Relaxed structures from a DFT study of the gas-phase protolysis MoOCl4 + N2H4 → MoO(NH2NH)Cl3 + HCl

They can include metastable forms and fragments. Learned potentials proposed many of the starting structures.

A free molecule (3 Cl, 3 H, 1 Mo, 2 N and 1 O atoms, singlet), relaxed in ωB97X-D3(BJ):
10
pbc="F F F"
Mo 0.749 -0.362 0.145
Cl 0.063 -2.109 -1.242
Cl 2.08 1.567 0.022
Cl 2.81 -1.39 0.017
N -0.492 1.017 -0.513
H -0.579 1.94 -0.104
N -1.367 0.067 -0.067
H -1.902 0.243 0.779
H -1.829 -0.476 -0.791
O 0.466 -0.496 1.755
